Relaxed structures: In0.4375Al0.5625As0.5Sb0.5/InAs on InAs(001)

Each layer is strained to the substrate's lattice, and an alloy is one quasirandom cell.

Bulk In0.4375Al0.5625As0.5Sb0.5, strained in its (001) plane (9 Al, 8 As, 7 In and 8 Sb atoms), relaxed in r2SCAN+rVV10:
32
Lattice="8.6069 0 0 0 8.6069 0 0 0 12.1296" pbc="T T T"
Al 4.234 4.293 0.622
Al 4.315 0.01 0.711
Al 0.093 4.393 0.705
In 8.572 8.554 0.802
As 2.202 4.348 2.021
Sb 6.426 4.242 2.149
As 2.285 8.58 2.098
As 6.298 0.057 2.195
In 2.217 2.175 3.548
Al 6.38 2.034 3.641
In 2.298 6.45 3.65
In 6.305 6.545 3.772
Sb 8.541 2.096 5.13
Sb 4.361 2.135 5.346
Sb 0.037 6.494 5.262
As 4.255 6.499 5.435
Al 4.32 4.416 6.752
In 8.556 4.253 6.866
Al 4.226 8.524 6.882
In 0.096 0.043 6.997
As 2.303 0.061 8.433
Sb 2.268 4.221 8.385
Sb 6.307 4.341 8.496
Sb 6.348 8.569 8.515
Al 2.329 2.043 9.895
Al 6.286 2.158 9.997
In 2.202 6.52 9.982
Al 6.421 6.444 10.113
Sb 0.035 2.216 11.289
As 4.271 2.121 11.447
As 8.544 6.398 11.411
As 4.381 6.479 11.529

A superlattice of the two layers (13 Al, 36 As, 35 In and 12 Sb atoms), relaxed in r2SCAN:
96
Lattice="8.6069 0 0 0 8.6069 0 0 0 36.4544" pbc="T T T"
Al 4.302 0.017 0.708
Al 0.081 4.321 0.712
Al 4.235 4.305 0.651
In 8.591 8.606 0.781
As 2.19 4.33 2.029
As 2.284 8.597 2.104
As 6.305 0.058 2.169
Sb 6.426 4.25 2.164
Al 6.374 2.03 3.627
In 2.225 2.177 3.567
In 2.275 6.447 3.634
In 6.32 6.559 3.767
Sb 8.533 2.092 5.123
Sb 4.374 2.132 5.348
Sb 0.037 6.497 5.273
As 4.252 6.501 5.407
Al 4.322 4.422 6.735
In 8.548 4.245 6.86
Al 4.227 8.518 6.866
In 0.095 0.049 6.997
As 2.31 0.058 8.416
Sb 2.273 4.217 8.366
Sb 6.298 4.342 8.488
Sb 6.34 8.564 8.504
Al 2.338 2.038 9.874
Al 6.278 2.154 9.98
In 2.209 6.518 9.963
Al 6.414 6.444 10.102
Sb 0.037 2.21 11.25
As 4.269 2.113 11.437
As 8.546 6.399 11.375
As 4.38 6.48 11.526
Al 4.227 4.286 12.737
Al 4.319 0.011 12.847
Al 0.099 4.39 12.78
In 8.571 8.552 12.897
As 2.183 4.346 14.123
Sb 6.447 4.227 14.218
As 2.269 8.573 14.213
As 6.32 0.052 14.324
In 2.166 2.173 15.65
Al 6.43 2.053 15.745
In 2.278 6.44 15.766
In 6.326 6.504 15.862
Sb 8.541 2.126 17.315
Sb 4.36 2.159 17.354
Sb 0.026 6.468 17.4
As 4.273 6.451 17.478
In 4.287 8.556 19.048
In 0.017 0.016 19.122
In 8.59 4.277 19.083
In 4.313 4.359 19.058
As 2.172 0.002 20.621
As 2.155 4.297 20.583
As 6.445 4.314 20.609
As 6.437 8.597 20.594
In 6.437 2.148 22.116
In 2.169 2.161 22.13
In 2.147 6.443 22.122
In 6.459 6.46 22.137
As 8.603 2.154 23.627
As 4.299 6.452 23.647
As 4.306 2.155 23.662
As 0.003 6.454 23.652
In 0.002 0.007 25.161
In 0 4.298 25.167
In 4.304 4.308 25.178
In 4.301 8.603 25.17
As 2.148 0.003 26.687
As 6.459 0.002 26.684
As 2.149 4.304 26.695
As 6.458 4.305 26.692
In 2.15 2.15 28.214
In 6.458 2.151 28.21
In 2.149 6.461 28.212
In 6.459 6.46 28.208
As 4.306 2.146 29.728
As -0.001 2.155 29.738
As 4.307 6.468 29.728
As 8.605 6.46 29.735
In 4.3 4.306 31.231
In 4.315 0.005 31.265
In 8.599 0.002 31.258
In 0.004 4.31 31.257
As 2.148 0.001 32.768
As 6.462 0.009 32.803
As 2.165 4.313 32.766
As 6.443 4.305 32.756
In 2.158 2.154 34.277
In 6.448 2.18 34.309
In 6.438 6.439 34.294
In 2.171 6.463 34.293
As 4.288 2.147 35.839
As 0.016 2.249 35.814
As 0.001 6.374 35.798
As 4.306 6.477 35.858
